Relaxed surfaces of Y2C3N6 (R-3c)

Miller indices refer to the conventional cell with roughly a = 6.5 Å, c = 29.9 Å. A slab's termination, or an adsorbate's site, needn't be the most stable one. Unless it was free, the lattice is the bulk crystal's, which may come from another functional.

A (01-12) slab (18 C, 36 N and 12 Y atoms), relaxed in r2SCAN with the first 26 atoms held:
66
Lattice="6.4515 0 0 0 10.5894 0 0 0 29.9872" pbc="T T F"
N 5.877 4.064 11.877
N 3.8 9.358 11.877
N 2.652 1.231 12.88
N 0.574 6.526 12.88
C 2.282 2.24 13.463
C 0.944 7.534 13.463
N 1.932 3.237 14.078
Y 0 4.551 14.089
N 1.294 8.531 14.078
Y 3.226 9.846 14.089
N 5.094 0.443 14.978
C 5.113 1.665 14.994
N 5.094 2.887 15.009
N 4.583 5.737 14.978
C 4.564 6.959 14.994
N 4.583 8.181 15.009
N 1.932 0.093 15.91
Y 3.226 4.073 15.898
N 1.294 5.388 15.91
Y 0 9.367 15.898
C 2.282 1.09 16.524
C 0.944 6.384 16.524
N 2.652 2.098 17.107
N 0.574 7.393 17.107
N 3.8 4.561 18.11
N 5.877 9.855 18.11
N 5.868 3.143 7.803
N 3.809 8.438 7.803
C 5.516 4.188 8.289
C 4.161 9.482 8.289
N 5.167 5.263 8.815
N 4.51 10.558 8.815
Y 6.345 1.294 8.978
Y 3.333 6.589 8.978
C 1.904 3.644 9.725
N 1.897 4.867 9.685
C 1.322 8.938 9.725
N 1.329 10.162 9.685
N 1.866 2.423 9.77
N 1.359 7.718 9.77
Y 3.193 0.719 10.637
Y 0.033 6.014 10.637
N 5.158 1.993 10.801
N 4.519 7.288 10.801
C 5.509 3.029 11.352
C 4.169 8.323 11.352
C 5.509 0.301 18.635
C 4.169 5.595 18.635
N 5.158 1.336 19.187
N 4.519 6.631 19.187
Y 3.193 2.61 19.35
Y 0.033 7.905 19.35
N 1.866 0.906 20.218
N 1.359 6.201 20.218
N 1.329 3.757 20.302
C 1.322 4.98 20.262
N 1.897 9.052 20.302
C 1.904 10.275 20.262
Y 6.345 2.035 21.01
Y 3.333 7.33 21.01
N 4.51 3.361 21.172
N 5.167 8.656 21.172
C 4.161 4.437 21.698
C 5.516 9.731 21.698
N 5.868 0.186 22.184
N 3.809 5.481 22.184
